Relaxed surfaces of AgIn3As2Te2 (P-4m2)

Miller indices refer to the conventional cell with roughly a = 4.5 Å, c = 12.9 Å. A slab's termination, or an adsorbate's site, needn't be the most stable one. Unless it was free, the lattice is the bulk crystal's, which may come from another functional.

A (001) slab (4 Ag, 8 As, 12 In and 8 Te atoms), relaxed in r2SCAN+rVV10 with the first 18 atoms held:
32
Lattice="6.135 0 0 0 6.135 0 0 0 39.6616" pbc="T T F"
In 0 0 13.515
In 3.068 3.068 13.515
As 4.601 1.534 14.991
As 1.534 4.601 14.991
In 3.068 0 16.462
In 0 3.068 16.462
Te 1.534 1.534 18.173
Te 4.601 4.601 18.173
Ag 0 0 19.831
Ag 3.068 3.068 19.831
Te 4.601 1.534 21.489
Te 1.534 4.601 21.489
In 3.068 0 23.2
In 0 3.068 23.2
As 1.534 1.534 24.671
As 4.601 4.601 24.671
In 0 0 26.146
In 3.068 3.068 26.146
Ag 0 0 8.499
Te 4.325 1.81 8.719
Te 1.81 4.325 8.719
In 3.068 0 10.489
In 0 3.068 10.489
As 1.52 1.52 12.008
As 4.615 4.615 12.008
As 4.587 1.548 27.654
As 1.548 4.587 27.654
In 3.068 0 29.173
In 0 3.068 29.173
Te 1.257 1.257 30.942
Te 4.878 4.878 30.942
Ag 3.068 3.068 31.162
